Relaxed structures from a DFT study of the reaction SiH2Cl* → SiH2* + Cl* (decomposition of an adsorbed fragment; the group's Cl moves to a surface Si atom that is three or more bonds from its site, and its Si atom bonds to a surface Ge atom that is two bonds from its site) at the two atoms of one dimer (Si-SiH2Cl and Si-Cl) on otherwise clean Si0.5Ge0.5(001)-2×1, strained to the lattice of Si (−2.0%)

They can include metastable forms and reference structures, such as a clean host or a free molecule. Learned potentials proposed many of the starting structures, and made any amorphous part.

A slab (Cl2Ge55H34Si58), relaxed in r2SCAN+rVV10 with the first 64 atoms held:
149
Lattice="15.3748 0 0 0 15.3748 0 0 0 25" pbc="T T F"
H 1.922 0.803 6.033
H 5.766 0.766 6
H 9.609 0.803 6.033
H 13.453 0.766 6
H 1.922 3.04 6.033
H 9.609 3.04 6.033
H 5.766 3.078 6
H 13.453 3.078 6
H 1.922 4.647 6.033
H 5.766 4.647 6.033
H 9.609 4.61 6
H 13.453 4.61 6
H 1.922 6.884 6.033
H 5.766 6.884 6.033
H 9.609 6.921 6
H 13.453 6.921 6
H 1.922 8.453 6
H 5.766 8.453 6
H 9.609 8.453 6
H 13.453 8.491 6.033
H 13.453 10.728 6.033
H 1.922 10.765 6
H 5.766 10.765 6
H 9.609 10.765 6
H 1.922 12.335 6.033
H 5.766 12.335 6.033
H 9.609 12.297 6
H 13.453 12.335 6.033
H 1.922 14.571 6.033
H 5.766 14.571 6.033
H 9.609 14.609 6
H 13.453 14.571 6.033
Si 1.922 1.922 7.018
Ge 5.766 1.922 7.018
Si 9.609 1.922 7.018
Ge 13.453 1.922 7.018
Si 1.922 5.766 7.018
Si 5.766 5.766 7.018
Ge 9.609 5.766 7.018
Ge 13.453 5.766 7.018
Ge 1.922 9.609 7.018
Ge 5.766 9.609 7.018
Ge 9.609 9.609 7.018
Si 13.453 9.609 7.018
Si 1.922 13.453 7.018
Si 5.766 13.453 7.018
Ge 9.609 13.453 7.018
Si 13.453 13.453 7.018
Si 0 1.922 8.424
Ge 3.844 1.922 8.424
Si 7.687 1.922 8.424
Ge 11.531 1.922 8.424
Ge 0 5.766 8.424
Si 3.844 5.766 8.424
Ge 7.687 5.766 8.424
Ge 11.531 5.766 8.424
Ge 0 9.609 8.424
Si 3.844 9.609 8.424
Si 7.687 9.609 8.424
Si 11.531 9.609 8.424
Ge 0 13.453 8.424
Ge 3.844 13.453 8.424
Si 7.687 13.453 8.424
Si 11.531 13.453 8.424
Si 7.695 0.002 9.78
Si 15.346 0.028 9.808
Ge 7.63 3.819 9.844
Si 11.561 3.842 9.83
Ge 15.292 3.813 9.839
Si 3.852 3.871 9.789
Si 0.019 7.687 9.82
Ge 3.883 7.689 9.817
Ge 7.695 7.712 9.843
Ge 11.583 7.715 9.844
Ge 3.844 11.503 9.837
Si 7.671 11.53 9.788
Si 11.529 11.533 9.773
Si 15.34 11.533 9.821
Ge 3.873 0 9.867
Ge 11.582 15.342 9.863
Si 1.887 0.032 11.123
Ge 1.924 3.817 11.144
Si 1.929 7.72 11.13
Si 1.871 11.514 11.133
Si 9.603 11.532 11.097
Si 9.59 15.358 11.141
Ge 9.621 3.802 11.176
Si 9.643 7.711 11.166
Si 13.397 3.812 11.301
Ge 5.688 3.857 11.329
Ge 13.531 7.704 11.316
Ge 5.785 11.523 11.309
Ge 13.421 11.546 11.267
Ge 5.836 15.373 11.312
Si 13.512 15.372 11.307
Ge 5.788 7.7 11.354
Si 1.926 1.888 12.508
Si 9.595 1.857 12.527
Ge 1.918 5.799 12.523
Ge 9.583 5.787 12.545
Si 1.91 9.618 12.474
Si 9.578 9.632 12.452
Si 9.574 13.438 12.46
Ge 1.897 13.47 12.482
Si 13.434 1.91 12.691
Si 13.509 9.636 12.727
Si 13.481 13.468 12.72
Ge 5.71 1.919 12.805
Ge 13.515 5.726 12.768
Ge 5.784 5.772 12.844
Ge 5.772 9.625 12.846
Ge 5.77 13.449 12.814
Ge 0.047 2.038 14.024
Si 3.681 9.515 14.048
Ge 11.467 9.568 13.973
Si 0.109 9.706 14.008
Si 7.861 9.7 14.041
Si 0.049 13.275 14.049
Ge 11.448 13.62 14.005
Si 3.675 1.786 14.072
Ge 11.46 1.82 14.055
Ge 7.769 2.001 14.13
Si 0.115 5.63 14.131
Ge 11.492 5.795 14.131
Si 7.824 13.325 14.06
Si 3.721 13.621 14.084
Ge 7.811 5.707 14.208
Ge 3.753 5.948 14.184
Si 0.956 7.687 14.807
Ge 2.812 11.571 14.848
Si 8.698 15.331 14.834
Ge 2.815 3.846 14.917
Si 10.503 3.807 14.882
Ge 10.49 11.582 14.872
Ge 0.913 15.315 14.901
Si 10.75 7.728 15.301
Si 8.362 7.777 15.294
Si 0.513 11.487 15.535
Si 0.514 3.826 15.612
Si 3.152 7.803 15.608
Si 8.207 11.514 15.554
Ge 3.288 0.011 15.721
Ge 10.977 0 15.715
Ge 8.264 3.812 15.807
Cl 11.532 7.828 17.222
H 6.174 8.784 17.325
Si 7.5 8.125 17.442
H 8.396 8.951 18.284
Cl 7.212 6.32 18.405

A slab (Cl2Ge55H34Si58), relaxed in r2SCAN+rVV10 with the first 64 atoms held:
149
Lattice="15.3748 0 0 0 15.3748 0 0 0 25" pbc="T T F"
H 1.922 0.803 6.033
H 5.766 0.766 6
H 9.609 0.803 6.033
H 13.453 0.766 6
H 1.922 3.04 6.033
H 9.609 3.04 6.033
H 5.766 3.078 6
H 13.453 3.078 6
H 1.922 4.647 6.033
H 5.766 4.647 6.033
H 9.609 4.61 6
H 13.453 4.61 6
H 1.922 6.884 6.033
H 5.766 6.884 6.033
H 9.609 6.921 6
H 13.453 6.921 6
H 1.922 8.453 6
H 5.766 8.453 6
H 9.609 8.453 6
H 13.453 8.491 6.033
H 13.453 10.728 6.033
H 1.922 10.765 6
H 5.766 10.765 6
H 9.609 10.765 6
H 1.922 12.335 6.033
H 5.766 12.335 6.033
H 9.609 12.297 6
H 13.453 12.335 6.033
H 1.922 14.571 6.033
H 5.766 14.571 6.033
H 9.609 14.609 6
H 13.453 14.571 6.033
Si 1.922 1.922 7.018
Ge 5.766 1.922 7.018
Si 9.609 1.922 7.018
Ge 13.453 1.922 7.018
Si 1.922 5.766 7.018
Si 5.766 5.766 7.018
Ge 9.609 5.766 7.018
Ge 13.453 5.766 7.018
Ge 1.922 9.609 7.018
Ge 5.766 9.609 7.018
Ge 9.609 9.609 7.018
Si 13.453 9.609 7.018
Si 1.922 13.453 7.018
Si 5.766 13.453 7.018
Ge 9.609 13.453 7.018
Si 13.453 13.453 7.018
Si 0 1.922 8.424
Ge 3.844 1.922 8.424
Si 7.687 1.922 8.424
Ge 11.531 1.922 8.424
Ge 0 5.766 8.424
Si 3.844 5.766 8.424
Ge 7.687 5.766 8.424
Ge 11.531 5.766 8.424
Ge 0 9.609 8.424
Si 3.844 9.609 8.424
Si 7.687 9.609 8.424
Si 11.531 9.609 8.424
Ge 0 13.453 8.424
Ge 3.844 13.453 8.424
Si 7.687 13.453 8.424
Si 11.531 13.453 8.424
Si 7.666 0.001 9.792
Si 15.317 0.03 9.815
Ge 7.677 3.815 9.833
Si 11.607 3.843 9.828
Ge 15.333 3.814 9.843
Si 3.892 3.866 9.786
Ge 3.824 7.689 9.817
Ge 7.66 7.715 9.843
Ge 11.548 7.721 9.84
Si 15.345 7.687 9.825
Ge 3.877 11.504 9.834
Si 7.701 11.527 9.772
Si 11.559 11.53 9.78
Si 15.366 11.533 9.815
Ge 3.833 -0.001 9.875
Ge 11.543 15.344 9.866
Si 1.848 0.029 11.149
Ge 1.979 3.813 11.144
Si 1.868 7.716 11.146
Si 1.906 11.512 11.119
Si 9.622 11.522 11.09
Ge 9.67 3.799 11.162
Si 9.602 7.729 11.162
Si 9.553 15.354 11.163
Si 13.465 0.007 11.304
Ge 5.747 3.835 11.309
Si 13.448 3.827 11.31
Ge 5.732 7.701 11.334
Ge 13.477 7.711 11.324
Ge 5.837 11.529 11.29
Ge 13.47 11.543 11.275
Ge 5.789 15.368 11.321
Si 1.924 1.896 12.527
Si 9.597 1.873 12.536
Ge 1.92 5.786 12.537
Ge 9.681 5.792 12.502
Si 1.903 9.63 12.47
Si 9.639 9.639 12.471
Ge 1.905 13.447 12.494
Si 9.591 13.412 12.46
Si 13.439 1.921 12.692
Si 13.483 9.64 12.746
Si 13.496 13.48 12.707
Ge 5.723 1.92 12.82
Ge 13.488 5.739 12.784
Ge 5.74 5.761 12.795
Ge 5.744 9.627 12.813
Ge 5.792 13.434 12.816
Ge 0.041 1.864 14.044
Si 0.098 9.541 14.004
Si 7.827 9.625 14.014
Si 3.67 9.711 14.039
Ge 11.457 9.688 14.028
Ge 11.469 13.321 13.985
Ge 7.788 1.783 14.138
Si 3.689 2.003 14.086
Ge 11.473 2.072 14.073
Ge 11.466 5.692 14.149
Ge 7.805 5.828 14.072
Si 0.097 5.905 14.122
Si 3.742 13.281 14.079
Si 7.842 13.54 14.075
Si 0.046 13.565 14.071
Ge 3.761 5.639 14.221
Si 2.798 7.702 14.818
Si 0.947 11.559 14.781
Si 8.786 11.574 14.836
Si 0.959 3.887 14.854
Ge 2.854 15.316 14.884
Ge 10.557 15.366 14.872
Ge 8.778 3.825 15.018
Si 10.889 7.722 15.245
Si 8.494 7.766 15.277
Si 0.572 7.76 15.518
Si 8.273 15.296 15.615
Si 11.09 3.85 15.681
Ge 3.219 11.494 15.667
Ge 11.06 11.528 15.694
Ge 0.474 15.368 15.692
Ge 3.221 3.747 15.762
Cl 11.589 7.808 17.203
Si 7.568 7.572 17.408
H 6.097 7.777 17.37
Cl 7.904 5.623 18.029
H 8.171 8.475 18.415

A slab (Cl2Ge55H36Si58), relaxed in r2SCAN+rVV10 with the first 64 atoms held:
151
Lattice="15.3748 0 0 0 15.3748 0 0 0 25" pbc="T T F"
H 1.922 0.803 6.033
H 5.766 0.766 6
H 9.609 0.803 6.033
H 13.453 0.766 6
H 1.922 3.04 6.033
H 9.609 3.04 6.033
H 5.766 3.078 6
H 13.453 3.078 6
H 1.922 4.647 6.033
H 5.766 4.647 6.033
H 9.609 4.61 6
H 13.453 4.61 6
H 1.922 6.884 6.033
H 5.766 6.884 6.033
H 9.609 6.921 6
H 13.453 6.921 6
H 1.922 8.453 6
H 5.766 8.453 6
H 9.609 8.453 6
H 13.453 8.491 6.033
H 13.453 10.728 6.033
H 1.922 10.765 6
H 5.766 10.765 6
H 9.609 10.765 6
H 1.922 12.335 6.033
H 5.766 12.335 6.033
H 9.609 12.297 6
H 13.453 12.335 6.033
H 1.922 14.571 6.033
H 5.766 14.571 6.033
H 9.609 14.609 6
H 13.453 14.571 6.033
Si 1.922 1.922 7.018
Ge 5.766 1.922 7.018
Si 9.609 1.922 7.018
Ge 13.453 1.922 7.018
Si 1.922 5.766 7.018
Si 5.766 5.766 7.018
Ge 9.609 5.766 7.018
Ge 13.453 5.766 7.018
Ge 1.922 9.609 7.018
Ge 5.766 9.609 7.018
Ge 9.609 9.609 7.018
Si 13.453 9.609 7.018
Si 1.922 13.453 7.018
Si 5.766 13.453 7.018
Ge 9.609 13.453 7.018
Si 13.453 13.453 7.018
Si 0 1.922 8.424
Ge 3.844 1.922 8.424
Si 7.687 1.922 8.424
Ge 11.531 1.922 8.424
Ge 0 5.766 8.424
Si 3.844 5.766 8.424
Ge 7.687 5.766 8.424
Ge 11.531 5.766 8.424
Ge 0 9.609 8.424
Si 3.844 9.609 8.424
Si 7.687 9.609 8.424
Si 11.531 9.609 8.424
Ge 0 13.453 8.424
Ge 3.844 13.453 8.424
Si 7.687 13.453 8.424
Si 11.531 13.453 8.424
Si 7.669 0.004 9.803
Si 15.314 0.029 9.817
Ge 7.663 3.813 9.825
Si 11.617 3.828 9.802
Ge 15.34 3.81 9.839
Si 3.878 3.86 9.783
Ge 3.839 7.696 9.803
Ge 7.664 7.718 9.839
Ge 11.565 7.736 9.824
Si 15.361 7.692 9.814
Ge 3.877 11.498 9.848
Si 7.698 11.525 9.782
Si 11.534 11.525 9.796
Si 15.36 11.53 9.825
Ge 3.837 0.002 9.885
Ge 11.526 15.35 9.881
Ge 9.681 3.762 11.108
Si 1.886 7.711 11.123
Si 9.623 7.765 11.133
Si 1.9 11.496 11.137
Si 9.599 11.507 11.136
Si 1.843 0.025 11.152
Si 9.538 0.003 11.206
Ge 1.97 3.815 11.161
Ge 5.797 0.006 11.343
Si 13.46 0 11.309
Ge 5.728 3.824 11.295
Si 13.447 3.808 11.285
Ge 5.733 7.716 11.324
Ge 13.496 7.728 11.302
Ge 5.843 11.518 11.315
Ge 13.45 11.545 11.281
Ge 9.76 5.785 12.348
Si 1.912 1.89 12.54
Ge 1.983 5.801 12.517
Si 1.927 9.599 12.473
Si 9.58 9.613 12.546
Ge 1.902 13.443 12.5
Si 9.58 13.419 12.482
Si 9.534 1.917 12.579
Si 13.439 1.919 12.693
Ge 13.528 5.735 12.713
Ge 5.735 5.762 12.74
Si 13.486 13.477 12.725
Si 13.446 9.638 12.751
Ge 5.792 13.438 12.826
Ge 5.735 1.937 12.854
Ge 5.756 9.616 12.854
Ge 7.893 5.765 13.784
Ge 11.45 1.992 14.041
Si 0.125 5.813 14.05
Ge 11.502 5.773 14.028
Si 0.086 9.598 13.969
Si 3.666 9.695 14.044
Ge 11.458 13.306 14.013
Ge 0.03 1.838 14.07
Si 3.685 2.022 14.093
Ge 11.423 9.668 14.067
Si 3.738 13.306 14.083
Si 7.838 13.517 14.094
Si 0.045 13.558 14.083
Ge 7.777 1.902 14.244
Ge 3.765 5.71 14.18
Si 7.787 9.519 14.17
Si 0.997 11.577 14.794
Si 1.021 3.834 14.853
Si 8.75 11.523 14.89
Ge 2.854 15.338 14.9
Ge 10.501 15.331 14.904
Si 10.83 7.683 15.242
Si 3.137 7.754 15.247
Si 10.838 3.907 15.316
Si 8.445 7.514 15.309
Si 0.733 7.734 15.257
Ge 8.416 4.038 15.423
Si 8.235 15.311 15.626
Ge 3.273 3.799 15.734
Ge 3.259 11.501 15.655
Ge 11.035 11.518 15.715
Ge 0.47 15.348 15.707
H 0.168 7.759 16.635
H 11.48 3.88 16.66
H 6.198 5.86 16.844
Si 7.686 5.873 16.892
Cl 11.61 7.659 17.176
Cl 3.818 7.872 17.213
H 8.126 5.921 18.314

A slab (Cl2Ge55H34Si58), relaxed in r2SCAN+rVV10 with the first 64 atoms held:
149
Lattice="15.3748 0 0 0 15.3748 0 0 0 25" pbc="T T F"
H 1.922 0.803 6.033
H 5.766 0.766 6
H 9.609 0.803 6.033
H 13.453 0.766 6
H 1.922 3.04 6.033
H 9.609 3.04 6.033
H 5.766 3.078 6
H 13.453 3.078 6
H 1.922 4.647 6.033
H 5.766 4.647 6.033
H 9.609 4.61 6
H 13.453 4.61 6
H 1.922 6.884 6.033
H 5.766 6.884 6.033
H 9.609 6.921 6
H 13.453 6.921 6
H 1.922 8.453 6
H 5.766 8.453 6
H 9.609 8.453 6
H 13.453 8.491 6.033
H 13.453 10.728 6.033
H 1.922 10.765 6
H 5.766 10.765 6
H 9.609 10.765 6
H 1.922 12.335 6.033
H 5.766 12.335 6.033
H 9.609 12.297 6
H 13.453 12.335 6.033
H 1.922 14.571 6.033
H 5.766 14.571 6.033
H 9.609 14.609 6
H 13.453 14.571 6.033
Si 1.922 1.922 7.018
Ge 5.766 1.922 7.018
Si 9.609 1.922 7.018
Ge 13.453 1.922 7.018
Si 1.922 5.766 7.018
Si 5.766 5.766 7.018
Ge 9.609 5.766 7.018
Ge 13.453 5.766 7.018
Ge 1.922 9.609 7.018
Ge 5.766 9.609 7.018
Ge 9.609 9.609 7.018
Si 13.453 9.609 7.018
Si 1.922 13.453 7.018
Si 5.766 13.453 7.018
Ge 9.609 13.453 7.018
Si 13.453 13.453 7.018
Si 0 1.922 8.424
Ge 3.844 1.922 8.424
Si 7.687 1.922 8.424
Ge 11.531 1.922 8.424
Ge 0 5.766 8.424
Si 3.844 5.766 8.424
Ge 7.687 5.766 8.424
Ge 11.531 5.766 8.424
Ge 0 9.609 8.424
Si 3.844 9.609 8.424
Si 7.687 9.609 8.424
Si 11.531 9.609 8.424
Ge 0 13.453 8.424
Ge 3.844 13.453 8.424
Si 7.687 13.453 8.424
Si 11.531 13.453 8.424
Si 7.668 0.004 9.801
Si 15.314 0.029 9.816
Ge 7.668 3.813 9.828
Si 11.617 3.828 9.803
Ge 15.342 3.81 9.839
Si 3.88 3.86 9.782
Ge 3.831 7.697 9.806
Ge 7.661 7.718 9.839
Ge 11.563 7.735 9.823
Si 15.362 7.692 9.815
Ge 3.877 11.498 9.848
Si 7.697 11.525 9.781
Si 11.533 11.525 9.796
Si 15.36 11.529 9.825
Ge 3.839 0.002 9.883
Ge 11.525 15.35 9.882
Si 1.845 0.026 11.149
Ge 9.686 3.758 11.116
Si 1.881 7.713 11.135
Si 9.621 7.766 11.131
Si 1.9 11.497 11.137
Si 9.598 11.506 11.134
Si 9.536 0.002 11.206
Ge 1.973 3.814 11.16
Ge 5.797 0.005 11.342
Si 13.46 -0.001 11.308
Ge 5.73 3.823 11.295
Si 13.448 3.806 11.284
Ge 5.729 7.719 11.324
Ge 13.494 7.729 11.301
Ge 5.844 11.519 11.313
Ge 13.45 11.546 11.279
Ge 9.762 5.785 12.348
Si 1.914 1.889 12.538
Ge 1.99 5.8 12.528
Si 1.928 9.604 12.484
Si 9.577 9.613 12.544
Ge 1.903 13.445 12.495
Si 9.578 13.418 12.479
Si 9.53 1.914 12.589
Si 13.444 1.918 12.691
Ge 13.525 5.735 12.71
Ge 5.735 5.763 12.737
Si 13.438 9.638 12.749
Si 13.485 13.477 12.723
Ge 5.791 13.438 12.824
Ge 5.734 1.935 12.854
Ge 5.756 9.62 12.853
Ge 7.892 5.771 13.781
Ge 11.462 1.996 14.047
Ge 11.51 5.776 14.038
Si 0.071 9.603 13.977
Si 3.671 9.703 14.05
Ge 11.456 13.307 14.008
Ge 0.034 1.834 14.067
Si 3.685 2.024 14.092
Si 0.114 5.805 14.055
Ge 11.417 9.671 14.066
Si 3.737 13.305 14.079
Si 7.837 13.519 14.092
Si 0.047 13.556 14.076
Ge 7.771 1.895 14.249
Ge 3.776 5.704 14.188
Si 7.786 9.52 14.168
Si 0.993 11.576 14.797
Si 1.017 3.832 14.856
Si 8.748 11.525 14.887
Ge 2.854 15.338 14.895
Ge 10.505 15.334 14.9
Si 0.759 7.731 15.201
Si 10.83 7.688 15.247
Si 3.155 7.755 15.245
Si 10.826 3.905 15.301
Si 8.445 7.516 15.31
Ge 8.405 4.037 15.422
Si 8.238 15.306 15.63
Ge 3.272 3.795 15.739
Ge 3.257 11.507 15.66
Ge 11.033 11.522 15.713
Ge 0.471 15.345 15.704
H 6.187 5.863 16.812
Si 7.674 5.874 16.885
Cl 11.607 7.676 17.18
Cl 3.837 7.877 17.209
H 8.092 5.921 18.313

A slab (Cl2Ge55H34Si58), relaxed in r2SCAN+rVV10 with the first 64 atoms held:
149
Lattice="15.3748 0 0 0 15.3748 0 0 0 25" pbc="T T F"
H 1.922 0.803 6.033
H 5.766 0.766 6
H 9.609 0.803 6.033
H 13.453 0.766 6
H 1.922 3.04 6.033
H 9.609 3.04 6.033
H 5.766 3.078 6
H 13.453 3.078 6
H 1.922 4.647 6.033
H 5.766 4.647 6.033
H 9.609 4.61 6
H 13.453 4.61 6
H 1.922 6.884 6.033
H 5.766 6.884 6.033
H 9.609 6.921 6
H 13.453 6.921 6
H 1.922 8.453 6
H 5.766 8.453 6
H 9.609 8.453 6
H 13.453 8.491 6.033
H 13.453 10.728 6.033
H 1.922 10.765 6
H 5.766 10.765 6
H 9.609 10.765 6
H 1.922 12.335 6.033
H 5.766 12.335 6.033
H 9.609 12.297 6
H 13.453 12.335 6.033
H 1.922 14.571 6.033
H 5.766 14.571 6.033
H 9.609 14.609 6
H 13.453 14.571 6.033
Si 1.922 1.922 7.018
Ge 5.766 1.922 7.018
Si 9.609 1.922 7.018
Ge 13.453 1.922 7.018
Si 1.922 5.766 7.018
Si 5.766 5.766 7.018
Ge 9.609 5.766 7.018
Ge 13.453 5.766 7.018
Ge 1.922 9.609 7.018
Ge 5.766 9.609 7.018
Ge 9.609 9.609 7.018
Si 13.453 9.609 7.018
Si 1.922 13.453 7.018
Si 5.766 13.453 7.018
Ge 9.609 13.453 7.018
Si 13.453 13.453 7.018
Si 0 1.922 8.424
Ge 3.844 1.922 8.424
Si 7.687 1.922 8.424
Ge 11.531 1.922 8.424
Ge 0 5.766 8.424
Si 3.844 5.766 8.424
Ge 7.687 5.766 8.424
Ge 11.531 5.766 8.424
Ge 0 9.609 8.424
Si 3.844 9.609 8.424
Si 7.687 9.609 8.424
Si 11.531 9.609 8.424
Ge 0 13.453 8.424
Ge 3.844 13.453 8.424
Si 7.687 13.453 8.424
Si 11.531 13.453 8.424
Si 7.673 -0.001 9.799
Si 15.319 0.027 9.81
Ge 15.326 3.821 9.839
Si 3.885 3.874 9.788
Ge 3.834 7.682 9.816
Ge 7.669 7.71 9.847
Ge 11.57 7.703 9.826
Si 15.357 7.686 9.819
Ge 3.863 11.507 9.819
Si 7.695 11.537 9.771
Si 11.578 11.547 9.766
Si 15.372 11.533 9.81
Ge 7.658 3.811 9.854
Si 11.568 3.84 9.86
Ge 11.532 15.337 9.874
Ge 3.842 15.372 9.88
Si 1.849 0.029 11.144
Ge 1.97 3.818 11.145
Si 1.877 7.717 11.141
Si 9.633 7.68 11.134
Si 1.907 11.511 11.119
Si 9.642 11.545 11.052
Ge 9.623 3.835 11.243
Si 9.546 15.319 11.196
Si 13.464 0.003 11.295
Ge 5.726 3.875 11.33
Si 13.436 3.859 11.3
Ge 5.735 7.677 11.334
Ge 13.493 7.72 11.31
Ge 5.81 11.52 11.262
Ge 13.481 11.54 11.263
Ge 5.804 15.362 11.338
Si 9.714 9.633 12.328
Si 1.91 1.895 12.52
Ge 1.902 5.791 12.538
Si 1.921 9.628 12.469
Ge 1.891 13.449 12.489
Si 9.536 13.389 12.529
Si 9.569 1.813 12.596
Si 13.476 1.942 12.646
Ge 9.567 5.831 12.613
Si 13.494 9.639 12.733
Si 13.502 13.472 12.697
Ge 5.681 1.935 12.802
Ge 13.471 5.768 12.79
Ge 5.755 9.621 12.766
Ge 5.759 13.404 12.814
Ge 5.787 5.785 12.87
Si 7.925 9.642 13.745
Ge 0.041 1.881 14.041
Ge 11.523 2.119 14.001
Si 0.107 9.549 13.991
Si 3.698 9.699 14.03
Ge 11.454 9.735 13.963
Ge 11.483 13.279 13.978
Si 3.664 2.002 14.084
Si 0.081 5.933 14.13
Si 7.758 13.232 14.145
Si 3.719 13.263 14.079
Si 0.042 13.571 14.071
Ge 7.699 2.091 14.172
Ge 3.75 5.639 14.211
Ge 11.442 5.846 14.152
Ge 7.788 5.807 14.299
Si 2.794 7.701 14.811
Si 0.947 11.565 14.777
Si 8.431 15.348 14.849
Ge 10.801 0.013 14.854
Si 0.942 3.911 14.851
Ge 2.846 15.307 14.879
Si 10.791 7.852 15.251
Si 8.397 7.958 15.292
Si 8.511 11.293 15.297
Si 10.756 3.923 15.363
Si 0.57 7.784 15.53
Ge 0.462 0.003 15.687
Ge 3.217 11.475 15.662
Ge 10.991 11.495 15.654
Ge 3.199 3.753 15.75
Ge 8.305 3.883 15.8
H 6.1 9.649 16.649
Si 7.588 9.657 16.783
Cl 11.784 3.75 17.169
Cl 11.568 7.967 17.178
H 7.924 9.654 18.235

A slab (Cl2Ge55H34Si58), relaxed in r2SCAN+rVV10 with the first 64 atoms held:
149
Lattice="15.3748 0 0 0 15.3748 0 0 0 25" pbc="T T F"
H 1.922 0.803 6.033
H 5.766 0.766 6
H 9.609 0.803 6.033
H 13.453 0.766 6
H 1.922 3.04 6.033
H 9.609 3.04 6.033
H 5.766 3.078 6
H 13.453 3.078 6
H 1.922 4.647 6.033
H 5.766 4.647 6.033
H 9.609 4.61 6
H 13.453 4.61 6
H 1.922 6.884 6.033
H 5.766 6.884 6.033
H 9.609 6.921 6
H 13.453 6.921 6
H 1.922 8.453 6
H 5.766 8.453 6
H 9.609 8.453 6
H 13.453 8.491 6.033
H 13.453 10.728 6.033
H 1.922 10.765 6
H 5.766 10.765 6
H 9.609 10.765 6
H 1.922 12.335 6.033
H 5.766 12.335 6.033
H 9.609 12.297 6
H 13.453 12.335 6.033
H 1.922 14.571 6.033
H 5.766 14.571 6.033
H 9.609 14.609 6
H 13.453 14.571 6.033
Si 1.922 1.922 7.018
Ge 5.766 1.922 7.018
Si 9.609 1.922 7.018
Ge 13.453 1.922 7.018
Si 1.922 5.766 7.018
Si 5.766 5.766 7.018
Ge 9.609 5.766 7.018
Ge 13.453 5.766 7.018
Ge 1.922 9.609 7.018
Ge 5.766 9.609 7.018
Ge 9.609 9.609 7.018
Si 13.453 9.609 7.018
Si 1.922 13.453 7.018
Si 5.766 13.453 7.018
Ge 9.609 13.453 7.018
Si 13.453 13.453 7.018
Si 0 1.922 8.424
Ge 3.844 1.922 8.424
Si 7.687 1.922 8.424
Ge 11.531 1.922 8.424
Ge 0 5.766 8.424
Si 3.844 5.766 8.424
Ge 7.687 5.766 8.424
Ge 11.531 5.766 8.424
Ge 0 9.609 8.424
Si 3.844 9.609 8.424
Si 7.687 9.609 8.424
Si 11.531 9.609 8.424
Ge 0 13.453 8.424
Ge 3.844 13.453 8.424
Si 7.687 13.453 8.424
Si 11.531 13.453 8.424
Si 7.672 -0.001 9.807
Si 15.315 0.024 9.81
Ge 7.66 3.819 9.836
Ge 15.322 3.817 9.842
Si 3.889 3.871 9.791
Si 11.581 3.852 9.841
Ge 3.822 7.684 9.808
Ge 7.67 7.707 9.847
Ge 11.565 7.699 9.831
Si 15.358 7.687 9.817
Si 0.001 11.534 9.816
Ge 3.881 11.509 9.83
Si 7.703 11.532 9.77
Si 11.584 11.544 9.763
Ge 11.521 15.342 9.884
Ge 3.835 15.367 9.878
Si 9.651 11.57 11.044
Si 1.843 0.021 11.145
Ge 1.968 3.812 11.142
Si 1.874 7.718 11.145
Si 1.916 11.51 11.12
Ge 9.633 3.831 11.191
Si 9.626 7.709 11.151
Si 9.535 15.322 11.225
Ge 5.742 3.847 11.328
Si 13.43 3.838 11.309
Ge 5.724 7.706 11.314
Ge 13.495 7.728 11.307
Ge 5.833 11.54 11.284
Ge 13.48 11.548 11.272
Ge 5.79 15.334 11.333
Si 13.462 15.362 11.293
Si 9.733 9.661 12.337
Si 1.91 1.891 12.515
Si 9.591 1.896 12.546
Ge 1.903 5.784 12.534
Si 1.929 9.628 12.474
Ge 1.896 13.444 12.501
Si 9.539 13.375 12.541
Ge 9.6 5.804 12.595
Si 13.464 1.912 12.655
Si 13.498 9.642 12.738
Si 13.471 13.475 12.721
Ge 5.682 1.903 12.8
Ge 5.722 5.791 12.816
Ge 13.498 5.766 12.77
Ge 5.768 9.627 12.776
Ge 5.812 13.414 12.866
Si 7.942 9.671 13.749
Ge 0.038 1.874 14.037
Ge 11.507 1.937 14.023
Si 0.113 9.559 13.99
Si 3.708 9.706 14.037
Ge 11.466 9.732 13.984
Ge 11.457 13.224 14.018
Ge 7.731 1.759 14.119
Si 3.662 1.984 14.078
Ge 11.481 5.837 14.14
Si 0.089 5.934 14.132
Si 3.737 13.265 14.085
Si 0.031 13.575 14.074
Ge 3.735 5.638 14.216
Ge 7.706 5.973 14.232
Si 7.839 13.349 14.193
Si 0.94 3.905 14.844
Si 2.801 7.711 14.815
Si 0.947 11.576 14.782
Ge 2.835 15.294 14.885
Ge 10.541 15.272 14.872
Ge 8.465 3.844 15.095
Si 10.893 3.849 15.284
Si 10.827 7.833 15.26
Si 8.441 8.012 15.32
Si 8.508 11.335 15.29
Si 0.577 7.791 15.524
Si 8.262 15.258 15.555
Ge 0.454 0.003 15.692
Ge 3.2 3.738 15.747
Ge 3.219 11.481 15.668
Ge 10.992 11.458 15.728
H 6.085 9.634 16.611
Si 7.568 9.709 16.777
Cl 11.607 7.909 17.184
Cl 11.504 3.736 17.258
H 7.874 9.668 18.234
